Relaxed surfaces of ZnCdSb4 (P41)

Miller indices refer to the conventional cell with roughly a = 6.1 Å, c = 21.6 Å. A slab's termination, or an adsorbate's site, needn't be the most stable one. Unless it was free, the lattice is the bulk crystal's, which may come from another functional.

A (001) slab (4 Cd, 16 Sb and 4 Zn atoms), relaxed in r2SCAN with the first 12 atoms held:
24
Lattice="6.0821 0 0 0 6.0821 0 0 0 33.8725" pbc="T T F"
Sb 5.023 0.884 12.621
Zn 0.869 5.107 12.645
Sb 6.028 3.034 14.115
Sb 2.877 5.918 14.184
Sb 1.915 1.895 15.819
Cd 3.943 3.863 15.82
Zn 0.976 0.869 18.076
Sb 5.199 5.023 18.052
Sb 3.048 6.028 19.546
Sb 0.164 2.877 19.616
Sb 4.187 1.915 21.25
Cd 2.219 3.943 21.251
Sb 1.043 1.217 6.968
Zn 5.382 5.499 7.748
Sb 2.982 0.101 8.665
Sb 5.974 3.143 8.764
Cd 3.862 2.143 10.39
Sb 1.908 4.183 10.392
Zn 5.21 0.961 23.5
Sb 1.063 5.194 23.483
Sb 6.062 3.087 24.983
Sb 3.239 0.11 25.056
Cd 2.435 2.542 26.191
Sb 4.38 4.401 26.874

A (110) slab (12 Cd, 48 Sb and 12 Zn atoms), relaxed in r2SCAN:
72
Lattice="8.6015 0 0 0 21.7249 0 0 0 27.2532" pbc="T T F"
Sb 6.97 4.472 7.238
Sb 2.906 6.999 7.291
Cd 1.051 5.026 7.796
Zn 5.278 6.274 8.072
Sb 4.908 11.901 8.348
Sb 8.547 9.674 8.514
Sb 6.317 18.693 8.862
Sb 2.283 18.838 8.863
Sb 6.975 13.684 9.077
Zn 4.257 1.221 9.156
Sb 2.109 2.748 9.233
Cd 8.512 20.365 9.204
Sb 6.342 2.805 9.378
Sb 6.315 8.32 9.573
Sb 2.04 8.203 9.68
Sb 2.719 12.627 9.814
Sb 4.348 20.471 9.888
Zn 0.012 11.814 10.095
Sb 8.555 1.247 10.22
Cd 4.108 9.991 10.472
Sb 1.409 17.344 11.132
Zn 7.282 17.53 11.075
Cd 3.167 15.104 11.239
Sb 6.008 15.173 11.261
Sb 2.714 4.369 11.515
Cd 5.541 4.359 11.659
Zn 1.274 6.612 11.654
Sb 7.182 6.662 11.708
Cd 4.285 20.603 12.693
Sb 0.085 11.936 12.811
Zn 8.596 1.259 12.871
Sb 6.522 18.937 13.22
Sb 4.239 9.71 13.266
Sb 2.222 18.82 13.411
Sb 6.47 13.494 13.529
Sb 2.295 13.605 13.544
Sb 6.432 2.631 13.725
Sb 2.006 2.742 13.709
Sb 2.079 7.958 13.843
Sb 6.38 8.074 14.033
Sb 0.062 20.572 13.987
Sb 4.215 1.073 14.442
Zn 4.306 12.121 14.382
Cd 0.015 9.741 14.561
Sb 5.72 17.524 15.545
Cd 7.361 15.222 15.594
Zn 3.026 17.474 15.599
Sb 1.586 15.231 15.738
Cd 1.134 4.241 16.014
Sb 6.894 4.311 15.992
Sb 2.892 6.481 16.122
Zn 5.62 6.668 16.178
Cd 0.193 20.854 16.781
Sb 4.347 12.11 17.033
Zn 4.289 0.951 17.158
Sb 1.582 1.765 17.44
Sb 8.555 9.608 17.365
Sb 2.261 19.065 17.574
Sb 6.587 19.183 17.68
Sb 6.56 13.667 17.875
Cd 4.391 9.503 18.049
Sb 2.192 13.611 18.021
Zn 0.044 12.084 18.098
Sb 5.927 2.822 18.176
Sb 6.585 7.83 18.391
Sb 2.018 7.975 18.391
Sb 4.355 20.536 18.739
Sb 7.994 1.038 18.905
Zn 7.624 17.137 19.181
Cd 3.25 15.889 19.457
Sb 5.932 15.335 20.015
Sb 1.394 17.862 19.962

A (110) slab (12 Cd, 48 Sb and 12 Zn atoms), relaxed in r2SCAN:
72
Lattice="8.6015 0 0 0 21.7249 0 0 0 27.2532" pbc="T T F"
Sb 2.857 7.024 7.227
Sb 6.936 4.499 7.289
Cd 1.043 5.026 7.779
Zn 5.198 6.308 8.052
Sb 4.881 11.923 8.368
Sb 8.505 9.695 8.531
Sb 6.324 18.673 8.895
Sb 2.295 18.834 8.867
Sb 6.958 13.684 9.099
Zn 4.23 1.185 9.156
Sb 2.095 2.735 9.202
Cd 8.531 20.322 9.191
Sb 6.323 2.783 9.37
Sb 2.009 8.206 9.644
Sb 6.295 8.304 9.569
Sb 2.684 12.692 9.796
Sb 4.361 20.444 9.908
Zn 0.041 11.838 10.106
Sb 8.541 1.227 10.184
Cd 4.077 9.995 10.464
Sb 1.429 17.346 11.149
Zn 7.309 17.538 11.112
Cd 3.186 15.107 11.266
Sb 6.018 15.187 11.286
Sb 2.7 4.362 11.478
Zn 1.257 6.611 11.623
Cd 5.529 4.349 11.672
Sb 7.17 6.64 11.691
Cd 4.292 20.598 12.716
Zn 8.587 1.237 12.837
Sb 0.109 11.956 12.823
Sb 6.53 18.946 13.25
Sb 4.216 9.712 13.261
Sb 2.241 18.811 13.432
Sb 6.467 13.479 13.535
Sb 2.325 13.613 13.581
Sb 6.435 2.616 13.718
Sb 1.976 2.75 13.672
Sb 2.06 7.948 13.821
Sb 6.372 8.084 14.003
Sb 0.084 20.575 13.992
Sb 4.192 1.093 14.43
Zn 4.316 12.099 14.417
Cd 0.008 9.736 14.537
Cd 7.374 15.211 15.582
Zn 3.043 17.473 15.63
Sb 5.732 17.503 15.562
Sb 1.601 15.224 15.775
Cd 1.115 4.244 15.987
Sb 6.884 4.324 15.967
Sb 2.871 6.484 16.104
Zn 5.594 6.676 16.141
Cd 0.224 20.857 16.789
Zn 4.26 0.975 17.148
Sb 4.361 12.089 17.069
Sb 8.541 9.581 17.345
Sb 1.617 1.83 17.457
Sb 2.292 19.069 17.609
Sb 6.607 19.167 17.684
Sb 6.58 13.645 17.883
Cd 4.371 9.459 18.062
Zn 0.071 12.048 18.098
Sb 2.206 13.598 18.052
Sb 5.944 2.822 18.154
Sb 6.578 7.811 18.358
Sb 2.006 7.972 18.387
Sb 4.397 20.557 18.722
Sb 8.022 1.061 18.885
Zn 7.704 17.171 19.202
Cd 3.258 15.888 19.474
Sb 5.966 15.362 19.964
Sb 1.444 17.887 20.026

A (103) slab (12 Cd, 48 Sb and 12 Zn atoms), relaxed in r2SCAN with the first 26 atoms held:
72
Lattice="6.0821 0 0 0 28.3708 0 0 0 28.1407" pbc="T T F"
Sb 3.034 14.525 11.636
Sb 0.164 0.253 11.847
Cd 2.219 2.191 12.083
Cd 2.139 9.153 12.239
Zn 0.976 26.153 12.395
Sb 1.059 4.708 12.557
Sb 3.205 6.579 12.761
Sb 6.028 20.601 12.847
Cd 3.943 22.44 13.309
Sb 5.023 18.074 13.533
Sb 4.187 0.886 13.635
Sb 5.918 12.693 13.925
Sb 5.199 24.895 13.856
Sb 3.048 26.686 14.047
Sb 1.895 14.564 14.239
Sb 0.884 10.116 14.563
Sb 1.915 21.173 14.815
Zn 0.869 16.897 14.972
Sb 0.054 4.469 15.165
Sb 2.877 18.597 15.34
Sb 4.167 6.506 15.388
Zn 5.213 2.01 15.806
Cd 3.863 13.261 15.793
Zn 5.107 8.895 16.054
Sb 3.034 10.614 16.293
Sb 0.164 24.712 16.505
Sb 6.033 4.258 6.816
Sb 1.021 8.694 7.815
Cd 1.859 6.012 7.92
Sb 3.402 10.306 7.922
Sb 0.048 24.456 7.932
Zn 0.827 2.251 8.151
Cd 1.98 12.527 8.56
Sb 4.81 22.061 8.595
Sb 4.261 4.848 8.924
Cd 4.196 26.148 8.999
Sb 5.214 0.444 9.181
Sb 5.914 16.968 9.198
Sb 3.133 2.292 9.433
Sb 0.66 14.353 10.108
Zn 0.714 21.244 10.062
Sb 1.817 25.131 10.105
Sb 1.495 18.758 10.432
Sb 0.116 8.383 10.454
Sb 4.162 10.38 10.659
Sb 2.887 22.609 10.661
Zn 5.223 5.954 11.132
Cd 3.777 17.208 11.146
Zn 5.058 12.735 11.422
Cd 2.145 26.756 16.704
Cd 2.152 5.211 16.907
Zn 0.861 22.219 17.046
Sb 1.086 0.891 17.267
Sb 3.305 2.679 17.502
Sb 0.023 16.696 17.518
Sb 4.844 20.921 17.947
Cd 3.835 18.273 18.098
Sb 4 25.157 18.124
Sb 5.029 14.195 18.156
Sb 5.934 8.745 18.566
Sb 1.883 10.644 18.905
Sb 2.922 22.589 18.891
Zn 1.222 13.248 19.114
Sb 0.848 6.138 19.214
Zn 5.253 27.017 19.383
Sb 1.827 17.165 19.682
Sb 0.391 0.799 20.009
Zn 4.646 5.002 20.113
Cd 3.584 8.716 20.114
Sb 4.095 2.406 20.171
Sb 3.088 14.707 20.23
Sb 2.731 6.403 21.311

A (104) slab (12 Cd, 48 Sb and 12 Zn atoms), relaxed in r2SCAN with the first 24 atoms held:
72
Lattice="6.0821 0 0 0 32.6167 0 0 0 24.7262" pbc="T T F"
Sb 5.918 5.968 11.241
Sb 6.028 13.949 11.303
Sb 0.054 30.267 11.294
Sb 0.884 3.326 11.504
Sb 0.164 22.032 11.46
Sb 5.023 11.349 11.621
Zn 0.976 19.508 11.649
Zn 5.213 27.742 11.578
Sb 1.895 7.774 11.819
Sb 4.167 32.252 11.806
Cd 3.943 15.703 12.023
Cd 2.219 23.916 11.97
Zn 5.107 1.904 12.806
Sb 1.059 26.34 12.798
Zn 0.869 9.978 12.877
Sb 5.199 18.054 12.916
Cd 2.139 30.784 13.118
Cd 3.863 6.263 13.171
Sb 3.034 3.571 13.288
Sb 1.915 14.233 13.333
Sb 4.187 22.403 13.319
Sb 3.205 28.162 13.267
Sb 3.048 19.799 13.36
Sb 2.877 11.609 13.485
Sb 0.064 18.388 7.03
Sb 5.903 26.643 6.97
Sb 0.194 2.434 7.068
Sb 5.935 10.521 7.228
Sb 0.984 7.898 7.309
Sb 4.864 15.901 7.373
Zn 5.456 0.171 8.056
Zn 0.784 24.505 8.056
Sb 4.516 4.164 8.213
Sb 1.556 12.296 8.302
Cd 4.203 19.9 8.314
Cd 1.818 28.055 8.278
Zn 5.232 6.632 8.698
Sb 1.064 30.816 8.718
Zn 0.699 14.756 8.752
Sb 5.19 22.56 8.845
Cd 2.219 2.817 9.068
Sb 3.028 8.08 9.218
Cd 3.748 10.796 9.168
Sb 4.236 26.96 9.239
Sb 3.116 0.098 9.26
Sb 1.834 18.734 9.269
Sb 3.1 24.36 9.349
Sb 2.871 16.138 9.42
Sb 5.938 1.453 15.283
Sb 0.013 25.754 15.329
Sb 0.016 9.438 15.376
Sb 0.091 17.544 15.54
Sb 5.03 6.867 15.639
Zn 0.729 14.985 15.604
Zn 5.313 23.158 15.613
Sb 0.906 31.431 15.553
Sb 1.889 3.279 15.88
Sb 4.203 27.806 15.865
Cd 2.289 19.253 16.078
Cd 3.814 10.923 16.154
Sb 1.408 21.885 16.388
Zn 4.673 30.431 16.382
Zn 1.214 5.822 16.471
Sb 4.836 13.536 16.508
Cd 2.474 25.735 16.686
Cd 3.598 1.236 16.841
Sb 2.929 15.242 17.278
Sb 4.191 17.775 17.492
Sb 1.829 9.581 17.578
Sb 3.426 23.298 17.557
Sb 3.097 7.074 17.772
Sb 2.688 31.423 17.77
